Relaxed point defects in In2HfO5 (Pnma)

Each is one defect in a periodic cell, named by the atoms that it adds and removes. Nearby atoms may have rearranged, and its site needn't be the most stable one. Unless it was free, the lattice is the bulk crystal's, which may come from another functional.

One O vacancy (Hf16In32O79, charge +2), relaxed in r2SCAN:
127
Lattice="7.367 -7.2586 0 7.367 7.2586 0 0 0 15.3227" pbc="T T T"
O 8.456 -0.916 0.036
O 8.455 2.731 0.036
O 11.613 -0.961 0.619
O 11.611 2.778 0.621
Hf 11.807 0.908 1.134
Hf 11.819 -2.806 1.225
Hf 4.45 -2.635 1.227
Hf 4.701 0.909 1.165
In 7.724 -6.347 1.309
In 7.953 -2.651 1.396
In 8.086 0.909 1.377
In 7.952 4.469 1.395
O 3.774 -0.736 1.658
O 3.774 2.555 1.656
O 10.042 -2.494 2.302
O 10.118 0.908 2.302
O 10.04 4.313 2.303
O 13.164 0.91 2.611
O 7.992 -4.572 2.659
O 5.762 -2.784 2.713
O 5.765 4.605 2.712
O 7.99 6.393 2.658
O 7.849 -0.85 2.75
O 5.701 0.912 2.837
O 7.849 2.669 2.75
In 9.908 -4.35 3.632
In 2.537 -1.087 3.633
In 9.815 -0.856 3.704
In 9.814 2.672 3.703
In 6.182 -4.54 3.953
In 6.134 -0.902 3.995
In 13.549 -0.897 3.953
In 6.136 2.728 3.997
O 2.032 0.91 4.598
O 9.344 -2.663 4.878
O 4.218 -0.949 4.935
O 11.618 -0.868 4.886
O 9.325 0.909 4.897
O 11.617 2.691 4.885
O 4.22 2.774 4.936
O 9.342 4.482 4.878
O 6.492 -6.347 5.248
O 6.455 -2.705 5.335
O 6.456 4.528 5.336
O 6.443 0.911 5.406
In 4.416 -2.728 6.332
In 11.786 -2.704 6.334
Hf 0.941 0.911 6.308
In 11.803 0.914 6.32
In 4.474 0.911 6.366
Hf 8.21 -2.709 6.491
Hf 8.216 0.91 6.529
Hf 8.211 4.53 6.492
O 8.024 -4.564 7.007
O 8.023 6.385 7.006
O 8.064 -0.9 7.191
O 8.065 2.721 7.191
O 4.741 -4.518 7.61
O 12.108 -0.915 7.611
O 2.657 0.912 7.56
O 10.005 -2.741 7.666
O 4.775 -0.914 7.662
O 10.031 0.911 7.692
O 4.775 2.738 7.663
O 10.005 4.564 7.666
O 6.718 -6.348 8.063
O 6.759 -2.731 8.18
O 6.725 0.91 8.222
O 6.76 4.551 8.181
Hf 6.538 -4.56 8.773
Hf 6.555 -0.916 8.848
Hf 6.554 2.735 8.848
Hf 6.539 6.38 8.774
In 2.981 -0.896 8.938
In 2.979 2.719 8.937
In 10.339 -0.911 8.963
In 10.339 2.733 8.962
O 8.311 -4.553 9.895
O 0.945 -0.889 9.895
O 8.323 -0.911 9.995
O 8.323 2.727 9.995
O 3.179 0.909 10.327
O 5.423 -4.546 10.404
O 3.167 -2.714 10.381
O 10.535 -2.729 10.382
O 12.791 -0.903 10.404
O 10.524 0.908 10.422
O 5.452 -0.911 10.491
O 5.454 2.722 10.492
In 1.202 0.907 11.23
In 8.602 -2.728 11.301
In 8.602 4.538 11.301
In 8.636 0.907 11.377
In 4.903 -2.719 11.609
In 4.901 0.905 11.642
In 12.285 0.903 11.588
In 4.904 4.527 11.611
O 6.836 -6.351 12.521
O 9.094 -4.576 12.463
O 1.726 -0.87 12.463
O 6.847 -2.761 12.567
O 9.028 -0.973 12.634
O 6.88 0.905 12.589
O 9.026 2.784 12.635
O 6.848 4.573 12.567
O 4.581 -4.485 13.006
O 11.951 -0.961 13.007
O 4.598 -0.847 13.087
O 4.599 2.658 13.088
In 6.576 -4.525 13.924
In 6.768 -0.924 13.871
In 6.769 2.735 13.87
In 6.58 6.341 13.923
Hf 2.738 -0.828 14.094
Hf 2.739 2.643 14.094
Hf 10.237 -0.979 14.214
Hf 10.237 2.794 14.215
O 10.493 0.907 14.666
O 10.575 -2.884 14.784
O 3.206 -2.56 14.785
O 3.277 0.908 14.871
O 8.31 -4.578 15.247
O 0.944 -0.862 15.248
O 13.512 0.908 15.165
O 6.187 -2.52 15.319
O 6.31 0.906 15.312
O 6.189 4.334 15.318

One Hf vacancy (Hf15In32O80, charge -4), loosely relaxed in r2SCAN:
127
Lattice="7.367 -7.2586 0 7.367 7.2586 0 0 0 15.3227" pbc="T T T"
O 8.417 -4.552 0.021
O 1.051 -0.889 0.021
O 8.446 -0.906 0.002
O 6.3 0.907 0.006
O 8.446 2.721 0.001
O 11.703 -0.915 0.504
O 4.32 2.729 0.549
O 11.704 2.729 0.505
O 4.316 -0.915 0.551
Hf 11.847 0.907 1.144
Hf 4.494 -2.727 1.202
Hf 11.862 -2.717 1.2
Hf 4.465 0.907 1.201
In 8.065 -2.741 1.317
In 8.097 0.908 1.288
In 8.069 4.556 1.315
In 7.967 -6.35 1.358
O 2.666 0.909 2.209
O 10.081 -2.707 2.291
O 10.101 0.907 2.286
O 10.08 4.519 2.292
O 13.089 0.905 2.645
O 7.853 -4.531 2.74
O 7.83 -0.902 2.731
O 7.83 2.717 2.73
O 7.855 6.345 2.74
O 5.631 -2.748 2.795
O 5.551 0.906 2.833
O 5.632 4.56 2.793
In 9.717 -0.961 3.719
In 9.714 2.774 3.722
In 9.748 -4.589 3.762
In 2.381 -0.852 3.763
In 6.127 -4.598 4.059
In 6.135 -0.941 4.059
In 13.495 -0.852 4.058
In 6.135 2.752 4.057
O 9.227 -2.794 4.893
O 4.207 -1.047 4.923
O 11.447 -0.967 4.889
O 2.3 0.908 4.909
O 9.251 0.906 4.86
O 11.446 2.78 4.891
O 4.207 2.86 4.922
O 9.228 4.608 4.893
O 13.492 0.905 5.248
O 6.399 -2.832 5.396
O 6.309 0.905 5.396
O 6.4 4.642 5.394
In 4.099 0.906 6.106
In 11.635 0.908 6.23
In 4.357 -2.777 6.299
In 11.724 -2.667 6.297
Hf 8.164 0.905 6.53
Hf 8.176 -2.929 6.584
Hf 8.176 4.739 6.583
O 7.746 -0.988 6.862
O 7.748 2.798 6.862
O 7.748 -4.779 7.05
O 7.749 6.589 7.051
O 4.812 -4.615 7.605
O 12.18 -0.831 7.603
O 9.957 0.904 7.628
O 9.986 -2.699 7.656
O 4.835 -1.147 7.691
O 4.838 2.958 7.687
O 9.984 4.509 7.656
O 3.011 0.905 7.881
O 7.017 0.905 8.361
O 7.113 -2.774 8.51
O 7.111 4.586 8.508
Hf 6.639 -4.649 8.679
Hf 6.639 6.461 8.679
Hf 6.556 -0.942 8.755
Hf 6.557 2.752 8.753
In 3.052 -0.876 9.024
In 3.058 2.686 9.023
In 10.517 -0.965 9.074
In 10.515 2.774 9.074
O 6.645 -6.353 9.696
O 8.413 -4.517 9.942
O 1.043 -0.929 9.944
O 8.421 -0.887 9.927
O 8.42 2.698 9.927
O 5.234 -4.298 10.264
O 12.6 -1.148 10.264
O 10.538 -2.844 10.42
O 3.171 -2.605 10.421
O 5.508 -0.842 10.437
O 10.62 0.905 10.362
O 5.507 2.655 10.434
O 3.187 0.905 10.563
In 1.159 0.909 11.221
In 8.585 -2.733 11.256
In 8.63 0.905 11.266
In 12.477 0.907 11.342
In 8.585 4.543 11.257
In 4.961 -2.667 11.584
In 4.959 4.48 11.583
In 4.97 0.908 11.651
O 9.129 -0.907 12.5
O 9.132 2.718 12.498
O 6.838 -6.349 12.561
O 8.998 -4.525 12.578
O 6.878 -2.68 12.571
O 1.63 -0.919 12.578
O 6.898 0.908 12.613
O 6.877 4.494 12.57
O 4.673 -4.486 12.985
O 12.04 -0.956 12.984
O 4.625 -0.917 13.026
O 4.625 2.732 13.026
In 6.685 -4.533 13.946
In 6.687 6.353 13.944
In 6.675 -0.905 14.007
In 6.674 2.725 14.007
Hf 2.831 -0.911 14.122
Hf 10.289 -0.915 14.077
Hf 2.831 2.725 14.122
Hf 10.289 2.729 14.077
O 3.091 0.907 14.72
O 10.397 0.907 14.74
O 3.017 -2.725 14.776
O 10.384 -2.72 14.776
O 13.651 0.908 15.235
O 6.306 -2.714 15.306
O 6.308 4.532 15.305

One Hf vacancy (Hf15In32O80, charge -3, atomic moments summing to 0.9 μB), loosely relaxed in r2SCAN:
127
Lattice="7.367 -7.2586 0 7.367 7.2586 0 0 0 15.3227" pbc="T T T"
O 8.429 -4.536 0.017
O 1.063 -0.91 0.016
O 8.451 -0.907 0.006
O 8.451 2.724 0.005
O 4.32 -0.908 0.527
O 11.713 -0.906 0.529
O 4.321 2.722 0.526
O 11.715 2.72 0.528
Hf 4.494 -2.718 1.178
Hf 11.86 -2.727 1.178
Hf 4.489 0.907 1.181
Hf 11.861 0.907 1.191
In 8.054 -6.354 1.32
In 8.076 -2.728 1.309
In 8.109 0.909 1.285
In 8.079 4.542 1.307
O 2.696 0.907 2.226
O 10.092 -2.708 2.294
O 10.097 0.908 2.301
O 10.093 4.522 2.295
O 7.859 -4.547 2.73
O 7.847 -0.898 2.743
O 7.847 2.714 2.742
O 7.86 6.36 2.73
O 5.646 -2.707 2.768
O 5.569 0.908 2.818
O 12.999 0.906 2.811
O 5.646 4.523 2.768
In 9.735 -0.956 3.72
In 9.734 2.773 3.722
In 9.758 -4.591 3.765
In 2.392 -0.853 3.767
In 6.139 -4.479 4
In 13.508 -0.964 4.002
In 6.14 2.727 4.048
In 6.142 -0.908 4.05
O 9.251 -2.787 4.901
O 4.216 -1.045 4.918
O 11.497 -0.93 4.883
O 2.301 0.907 4.922
O 9.316 0.907 4.904
O 11.497 2.743 4.883
O 4.216 2.858 4.915
O 9.251 4.601 4.903
O 13.557 0.906 5.234
O 6.402 -2.811 5.376
O 6.324 0.908 5.388
O 6.403 4.624 5.376
In 4.103 0.907 6.141
In 11.55 0.904 6.248
In 4.352 -2.766 6.3
In 11.716 -2.682 6.297
Hf 8.148 0.905 6.534
Hf 8.173 -2.944 6.582
Hf 8.174 4.756 6.584
O 7.769 -1 6.859
O 7.771 2.811 6.86
O 7.642 -4.802 6.99
O 7.641 6.613 6.992
O 4.778 -4.642 7.593
O 12.144 -0.809 7.592
O 9.979 -2.729 7.656
O 4.842 -1.129 7.674
O 9.917 0.902 7.669
O 4.843 2.938 7.67
O 9.979 4.536 7.657
O 2.983 0.905 7.895
O 6.986 0.905 8.335
O 7.104 -2.786 8.479
O 7.103 4.596 8.481
Hf 6.611 -4.656 8.684
Hf 6.609 6.465 8.687
Hf 6.56 -0.948 8.754
Hf 6.562 2.757 8.753
In 3.065 -0.867 9.047
In 3.069 2.677 9.045
In 10.498 -0.971 9.09
In 10.5 2.775 9.092
O 6.617 -6.353 9.711
O 8.395 -4.523 9.929
O 1.026 -0.924 9.93
O 8.407 -0.889 9.933
O 8.407 2.698 9.933
O 5.216 -4.282 10.248
O 12.582 -1.165 10.249
O 10.526 -2.845 10.426
O 3.158 -2.603 10.427
O 5.489 -0.846 10.421
O 10.62 0.904 10.378
O 5.487 2.659 10.419
O 3.18 0.905 10.575
In 1.145 0.908 11.222
In 8.578 -2.741 11.262
In 8.633 0.905 11.276
In 8.577 4.551 11.261
In 12.464 0.908 11.369
In 4.956 -2.664 11.585
In 4.972 0.908 11.646
In 4.953 4.478 11.586
O 9.129 -0.903 12.513
O 9.131 2.715 12.512
O 6.829 -6.35 12.589
O 8.996 -4.529 12.571
O 6.874 -2.683 12.568
O 1.63 -0.915 12.571
O 6.897 0.909 12.606
O 6.873 4.498 12.568
O 4.677 -4.5 12.988
O 4.631 -0.913 13.019
O 12.042 -0.944 12.988
O 4.629 2.728 13.019
In 6.685 -4.531 13.957
In 6.688 -0.904 13.993
In 6.686 2.727 13.993
In 6.685 6.352 13.955
Hf 2.841 -0.912 14.106
Hf 10.293 -0.904 14.087
Hf 2.839 2.725 14.108
Hf 10.294 2.717 14.085
O 3.057 0.907 14.731
O 3.036 -2.729 14.766
O 10.402 -2.716 14.767
O 10.408 0.907 14.785
O 6.31 -2.714 15.299
O 6.313 0.909 15.321
O 13.672 0.907 15.313
O 6.309 4.531 15.299

One In vacancy (Hf16In31O80, charge -3), relaxed in r2SCAN:
127
Lattice="7.367 -7.2586 0 7.367 7.2586 0 0 0 15.3227" pbc="T T T"
O 6.23 -2.636 0.042
O 8.438 -0.895 0.004
O 8.436 2.714 0.004
O 6.228 4.455 0.041
O 3.912 -0.899 0.767
O 11.359 -0.901 0.764
O 3.911 2.715 0.768
O 11.361 2.717 0.763
Hf 11.967 0.908 1.102
Hf 4.486 -2.706 1.158
Hf 11.852 -2.735 1.16
Hf 4.476 0.907 1.166
In 8.014 -2.74 1.4
In 7.952 0.91 1.441
In 8.011 4.558 1.401
O 10.073 -2.703 2.314
O 10.016 0.909 2.269
O 10.074 4.518 2.312
O 3.072 0.909 2.59
O 5.878 0.909 2.641
O 5.551 -2.682 2.809
O 7.869 -0.955 2.773
O 12.884 0.91 2.829
O 7.868 2.772 2.774
O 5.553 4.501 2.808
O 7.857 -4.264 2.905
O 7.861 6.083 2.906
In 9.79 -4.58 3.628
In 2.43 -0.865 3.626
In 9.85 -0.9 3.615
In 9.851 2.717 3.615
In 6.118 -4.548 3.954
In 6.106 -0.903 3.963
In 13.488 -0.888 3.952
In 6.104 2.721 3.965
O 4.189 -0.865 4.93
O 11.58 -0.897 4.915
O 1.877 0.906 4.89
O 9.354 0.908 4.883
O 4.187 2.681 4.93
O 11.578 2.714 4.916
O 9.458 -2.683 4.969
O 9.459 4.499 4.968
O 6.432 0.907 5.344
O 6.415 -2.668 5.385
O 13.764 0.909 5.387
O 6.414 4.486 5.384
In 4.299 -2.707 6.269
In 11.665 -2.733 6.268
In 4.378 0.907 6.335
In 11.743 0.907 6.312
Hf 8.166 -6.351 6.495
Hf 8.179 -2.71 6.464
Hf 8.197 0.909 6.467
Hf 8.178 4.524 6.462
O 7.985 -4.523 7.11
O 8.047 -0.897 7.144
O 8.047 2.713 7.144
O 7.983 6.338 7.108
O 4.735 -4.512 7.631
O 4.738 -0.915 7.644
O 12.101 -0.93 7.631
O 4.738 2.731 7.643
O 9.971 -2.732 7.718
O 2.611 0.909 7.668
O 10.005 0.908 7.683
O 9.971 4.551 7.717
O 6.708 -6.351 8.217
O 6.75 -2.706 8.218
O 6.692 0.908 8.16
O 6.75 4.522 8.217
Hf 6.519 -4.525 8.829
Hf 6.536 -0.899 8.843
Hf 6.536 2.715 8.842
Hf 6.519 6.34 8.83
In 2.982 -0.909 8.98
In 10.347 -0.913 8.984
In 2.983 2.73 8.979
In 10.347 2.733 8.981
O 8.309 -4.532 9.93
O 0.943 -0.908 9.93
O 8.314 -0.889 9.961
O 8.315 2.708 9.96
O 5.416 -4.527 10.446
O 3.187 -2.732 10.407
O 10.553 -2.711 10.408
O 12.782 -0.921 10.445
O 3.211 0.909 10.351
O 10.558 0.908 10.403
O 5.425 -0.914 10.454
O 5.425 2.725 10.454
In 8.624 -2.741 11.349
In 1.288 0.91 11.316
In 8.627 4.557 11.349
In 8.645 0.909 11.357
In 4.909 -2.723 11.708
In 4.917 0.904 11.693
In 12.306 0.904 11.685
In 4.909 4.53 11.707
O 9.22 -4.556 12.446
O 1.855 -0.885 12.445
O 6.929 -6.35 12.539
O 9.089 -0.932 12.548
O 9.091 2.748 12.548
O 6.885 -2.743 12.594
O 6.911 0.908 12.575
O 6.886 4.558 12.593
O 4.656 -4.56 13.002
O 4.697 -0.88 13.024
O 12.024 -0.887 13.002
O 4.696 2.693 13.024
In 6.652 -4.553 13.996
In 6.694 -0.903 13.963
In 6.693 2.724 13.963
In 6.656 6.37 13.994
Hf 2.801 -0.931 14.18
Hf 10.188 -0.919 14.194
Hf 2.8 2.746 14.18
Hf 10.186 2.736 14.196
O 3.483 -2.727 14.485
O 10.849 -2.716 14.486
O 10.676 0.908 14.52
O 3.276 0.908 14.57
O 8.421 -4.163 15.113
O 13.508 0.908 15.139
O 8.422 5.978 15.112
O 6.271 0.91 15.287

One In vacancy (Hf16In31O80, charge -2, atomic moments summing to 0.8 μB), relaxed in r2SCAN:
127
Lattice="7.367 -7.2586 0 7.367 7.2586 0 0 0 15.3227" pbc="T T T"
O 6.221 -2.571 0.044
O 8.474 -0.902 0.003
O 6.317 0.908 0.047
O 8.473 2.72 0.004
O 6.221 4.388 0.044
O 11.445 -0.916 0.723
O 11.445 2.731 0.723
O 3.784 -0.876 0.83
O 3.784 2.691 0.831
Hf 4.516 0.908 1.01
Hf 11.997 0.907 1.105
Hf 11.839 -2.763 1.157
Hf 4.471 -2.679 1.156
In 8.116 0.911 1.341
In 7.998 -2.706 1.393
In 7.998 4.526 1.394
O 10.06 -2.635 2.319
O 10.088 0.908 2.271
O 10.061 4.453 2.318
O 7.814 -0.841 2.748
O 3.262 0.908 2.711
O 7.817 2.661 2.749
O 5.56 -2.674 2.797
O 5.536 0.909 2.772
O 12.938 0.91 2.816
O 5.561 4.492 2.798
O 7.882 -4.248 2.89
O 7.881 6.068 2.889
In 9.828 -0.877 3.633
In 9.833 2.695 3.633
In 9.796 -4.498 3.682
In 2.427 -0.942 3.682
In 6.128 -4.55 3.947
In 13.494 -0.888 3.945
In 6.078 -0.922 3.99
In 6.08 2.738 3.99
O 1.821 0.909 4.817
O 11.582 -0.893 4.912
O 9.337 0.909 4.881
O 11.583 2.712 4.913
O 9.414 -2.641 4.956
O 4.163 -0.898 4.976
O 4.164 2.716 4.976
O 9.416 4.459 4.955
O 6.415 -2.67 5.383
O 6.424 0.907 5.351
O 13.761 0.909 5.38
O 6.415 4.487 5.383
In 4.321 -2.727 6.298
In 11.686 -2.712 6.296
In 11.757 0.908 6.316
In 4.407 0.91 6.369
Hf 8.169 -6.35 6.47
Hf 8.175 -2.702 6.482
Hf 8.199 0.908 6.482
Hf 8.176 4.518 6.481
O 7.991 -4.526 7.1
O 7.99 6.343 7.098
O 8.043 -0.892 7.162
O 8.042 2.708 7.161
O 4.734 -4.51 7.633
O 12.101 -0.932 7.633
O 2.617 0.909 7.636
O 9.971 -2.73 7.711
O 4.745 -0.919 7.666
O 10.009 0.909 7.681
O 4.746 2.739 7.667
O 9.971 4.549 7.711
O 6.693 -6.351 8.184
O 6.749 -2.708 8.222
O 6.686 0.908 8.168
O 6.751 4.524 8.222
Hf 6.525 -4.532 8.822
Hf 6.525 6.347 8.823
Hf 6.538 -0.898 8.855
Hf 6.538 2.714 8.855
In 2.98 -0.905 8.97
In 10.35 -0.911 8.986
In 2.98 2.726 8.969
In 10.35 2.732 8.985
O 8.312 -4.539 9.92
O 0.946 -0.901 9.92
O 8.321 -0.891 9.972
O 8.321 2.709 9.972
O 3.218 0.909 10.338
O 5.412 -4.527 10.434
O 3.188 -2.731 10.402
O 10.554 -2.712 10.402
O 12.78 -0.921 10.434
O 10.547 0.908 10.411
O 5.442 -0.906 10.476
O 5.442 2.716 10.476
In 8.624 -2.748 11.336
In 1.292 0.91 11.298
In 8.626 4.565 11.336
In 8.637 0.908 11.363
In 12.32 0.905 11.645
In 4.908 -2.712 11.693
In 4.909 0.904 11.714
In 4.908 4.52 11.692
O 9.231 -4.557 12.431
O 1.865 -0.885 12.43
O 6.931 -6.351 12.516
O 6.88 -2.776 12.58
O 9.049 -0.946 12.575
O 6.916 0.906 12.617
O 9.047 2.761 12.575
O 6.881 4.589 12.579
O 4.716 -0.887 13.04
O 12.01 -0.871 12.986
O 4.715 2.698 13.04
O 12.009 2.682 12.986
In 6.751 -0.941 13.921
In 6.75 2.755 13.922
In 6.644 -4.563 13.976
In 6.647 6.377 13.974
Hf 10.145 -4.507 14.173
Hf 2.779 -0.936 14.171
Hf 10.229 -0.928 14.172
Hf 10.228 2.742 14.172
O 3.491 -2.71 14.492
O 10.858 -2.734 14.493
O 3.316 0.908 14.509
O 10.613 0.907 14.587
O 8.397 -4.148 15.095
O 13.514 0.907 15.107
O 8.399 5.963 15.094

One interstitial O atom (Hf16In32O81, charge -2), loosely relaxed in r2SCAN:
129
Lattice="7.367 -7.2586 0 7.367 7.2586 0 0 0 15.3227" pbc="T T T"
O 8.454 -4.58 0.025
O 6.307 -2.744 0.013
O 1.039 -0.907 0.02
O 12.011 -0.909 0.033
O 6.307 0.933 0.012
O 8.453 2.768 0.023
O 11.594 2.645 0.648
O 4.228 2.8 0.645
O 4.176 -0.906 0.669
Hf 4.514 -2.766 1.161
Hf 11.882 -2.553 1.203
Hf 11.883 0.738 1.202
Hf 4.514 0.953 1.162
In 8.131 -2.717 1.312
In 8.132 0.906 1.312
In 7.939 -6.288 1.442
In 7.936 4.475 1.444
O 10.082 -2.837 2.267
O 2.694 0.914 2.262
O 10.083 1.022 2.267
O 10.06 4.532 2.261
O 11.738 -0.908 2.482
O 13.257 1.141 2.629
O 5.889 4.302 2.63
O 7.933 -0.906 2.748
O 7.919 -4.421 2.79
O 5.584 -2.682 2.808
O 5.585 0.869 2.807
O 7.92 2.608 2.79
O 7.844 6.353 2.773
In 2.456 -0.906 3.623
In 9.853 -4.521 3.654
In 9.931 -0.906 3.655
In 9.855 2.709 3.653
In 6.148 -0.906 3.949
In 13.371 -0.902 3.873
In 6.142 -4.478 3.954
In 6.143 2.663 3.958
O 9.376 -2.697 4.888
O 4.196 -0.908 4.912
O 2.003 0.913 4.87
O 9.375 0.885 4.888
O 4.217 2.719 4.933
O 11.585 2.725 4.931
O 9.37 4.533 4.869
O 11.583 -0.905 5.124
O 13.799 0.917 5.326
O 6.431 4.529 5.326
O 6.444 -2.694 5.376
O 6.444 0.877 5.379
In 4.373 -2.717 6.303
In 4.372 0.898 6.304
Hf 8.182 -6.35 6.432
In 11.786 -2.717 6.364
In 11.788 0.905 6.366
Hf 8.182 4.536 6.432
Hf 8.226 -2.713 6.467
Hf 8.227 0.899 6.468
O 8.034 -4.538 7.106
O 8.033 2.724 7.106
O 8.055 6.352 7.106
O 8.067 -0.907 7.153
O 4.757 -4.52 7.646
O 4.753 -0.908 7.641
O 4.757 2.706 7.646
O 10.005 -2.743 7.689
O 12.113 -0.908 7.732
O 2.626 0.907 7.672
O 10.006 0.93 7.689
O 9.993 4.538 7.672
O 6.714 -6.348 8.148
O 6.754 -2.721 8.202
O 6.756 0.906 8.204
O 6.719 4.534 8.152
Hf 6.557 -4.536 8.824
Hf 6.542 -0.907 8.84
Hf 6.557 2.722 8.825
Hf 6.587 6.352 8.811
In 2.98 -0.906 8.97
In 10.328 -0.908 8.977
In 2.976 2.71 8.971
In 10.346 2.737 8.972
O 0.979 -0.905 9.95
O 8.315 -4.557 9.965
O 8.312 -0.908 9.956
O 8.317 2.744 9.964
O 5.44 -4.525 10.444
O 3.196 -2.734 10.402
O 10.539 -2.729 10.385
O 12.861 -0.907 10.424
O 3.195 0.92 10.401
O 10.54 0.912 10.384
O 5.44 2.709 10.446
O 5.431 -0.91 10.461
In 8.609 -2.742 11.352
In 1.282 0.895 11.389
In 8.612 0.925 11.352
In 8.649 4.549 11.389
In 12.32 0.905 11.592
In 4.953 4.54 11.591
In 4.911 -2.723 11.691
In 4.912 0.901 11.689
O 1.85 -0.907 12.512
O 9.01 -0.909 12.523
O 6.877 -6.397 12.575
O 9.115 -4.523 12.568
O 6.857 -2.765 12.6
O 6.858 0.951 12.598
O 9.119 2.708 12.567
O 6.877 4.583 12.574
O 11.888 -0.907 12.821
O 11.999 2.63 13.032
O 4.63 2.813 13.029
O 4.667 -0.907 13.057
In 6.685 -4.561 14
In 6.662 -0.905 14.003
In 6.683 2.749 13.998
Hf 10.244 -0.907 14.065
In 6.534 6.353 14.07
Hf 2.789 -0.907 14.24
Hf 10.245 2.674 14.212
Hf 2.878 2.771 14.212
O 3.272 -2.743 14.621
O 3.27 0.929 14.623
O 10.318 -2.653 14.869
O 10.32 0.839 14.869
O 8.393 -0.906 15.319
O 13.688 0.979 15.273
O 6.321 4.466 15.272

One interstitial O atom (Hf16In32O81, charge -1, atomic moments summing to 0.9 μB), loosely relaxed in r2SCAN:
129
Lattice="7.367 -7.2586 0 7.367 7.2586 0 0 0 15.3227" pbc="T T T"
O 8.456 -4.567 0.027
O 6.3 -2.739 0.002
O 1.042 -0.907 0.011
O 12.027 -0.908 0.031
O 6.3 0.928 0.002
O 8.455 2.754 0.025
O 4.161 -0.907 0.683
O 11.59 2.645 0.663
O 4.224 2.8 0.661
Hf 4.52 -2.762 1.161
Hf 11.891 -2.563 1.165
Hf 11.892 0.749 1.165
Hf 4.52 0.948 1.161
In 8.115 -2.708 1.301
In 8.115 0.896 1.3
In 7.98 -6.309 1.41
In 7.979 4.495 1.408
O 10.087 -2.808 2.275
O 2.701 0.921 2.27
O 10.089 0.993 2.276
O 10.067 4.524 2.27
O 11.734 -0.908 2.479
O 13.259 1.105 2.639
O 5.892 4.339 2.639
O 7.93 -0.905 2.744
O 7.911 -4.439 2.768
O 5.602 -2.689 2.803
O 5.603 0.877 2.802
O 7.91 2.627 2.767
O 7.852 6.351 2.767
In 2.459 -0.905 3.634
In 9.849 -4.532 3.668
In 9.899 -0.907 3.699
In 9.847 2.72 3.668
In 13.406 -0.905 3.921
In 6.145 -4.472 3.972
In 6.145 -0.905 3.954
In 6.146 2.657 3.975
O 9.357 -2.713 4.881
O 4.197 -0.908 4.916
O 1.995 0.914 4.868
O 9.355 0.9 4.879
O 4.219 2.722 4.928
O 11.585 2.723 4.926
O 9.362 4.533 4.868
O 11.582 -0.905 5.113
O 6.435 -6.341 5.321
O 6.435 4.527 5.321
O 6.443 -2.699 5.375
O 6.442 0.883 5.377
In 4.378 -2.715 6.317
In 4.376 0.896 6.318
Hf 8.189 -6.35 6.445
In 11.795 -2.718 6.379
In 11.796 0.907 6.38
Hf 8.19 4.536 6.445
Hf 8.225 -2.717 6.48
Hf 8.226 0.902 6.481
O 8.028 -4.54 7.112
O 8.063 -0.907 7.15
O 8.027 2.725 7.112
O 8.043 6.352 7.107
O 4.755 -4.515 7.646
O 4.753 -0.908 7.644
O 4.754 2.702 7.645
O 10.005 -2.745 7.685
O 12.108 -0.906 7.727
O 2.622 0.904 7.673
O 10.006 0.932 7.685
O 9.99 4.54 7.673
O 6.698 -6.348 8.141
O 6.701 4.535 8.143
O 6.755 -2.721 8.205
O 6.755 0.907 8.205
Hf 6.556 -4.537 8.827
Hf 6.54 -0.907 8.843
Hf 6.555 2.723 8.828
Hf 6.584 6.352 8.813
In 2.983 -0.906 8.979
In 10.327 -0.907 8.979
In 2.976 2.71 8.976
In 10.346 2.737 8.978
O 0.976 -0.906 9.948
O 8.313 -4.561 9.966
O 8.313 -0.907 9.955
O 8.315 2.747 9.966
O 5.437 -4.528 10.446
O 3.193 -2.734 10.402
O 10.536 -2.729 10.384
O 12.859 -0.907 10.426
O 3.191 0.92 10.402
O 10.537 0.913 10.384
O 5.436 2.711 10.447
O 5.427 -0.91 10.462
In 8.606 -2.741 11.345
In 8.609 0.924 11.347
In 1.275 0.896 11.384
In 8.645 4.549 11.384
In 12.318 0.905 11.588
In 4.951 4.54 11.588
In 4.912 -2.725 11.68
In 4.911 0.904 11.679
O 1.835 -0.907 12.513
O 9.009 -0.909 12.523
O 6.873 -6.394 12.581
O 9.106 -4.523 12.573
O 6.855 -2.759 12.593
O 6.855 0.946 12.592
O 9.109 2.708 12.572
O 6.874 4.581 12.58
O 11.894 -0.907 12.825
O 12.001 2.634 13.037
O 4.632 2.81 13.035
O 4.661 -0.908 13.056
In 6.696 -4.555 13.984
In 6.668 -0.905 13.981
In 6.692 2.744 13.983
In 6.549 6.354 14.047
Hf 10.245 -0.907 14.054
Hf 2.807 -0.907 14.221
Hf 10.248 2.673 14.201
Hf 2.88 2.772 14.201
O 3.256 -2.746 14.638
O 3.254 0.932 14.639
O 10.332 -2.651 14.87
O 10.333 0.837 14.869
O 8.393 -0.906 15.315
O 13.696 0.987 15.283
O 6.328 4.459 15.283
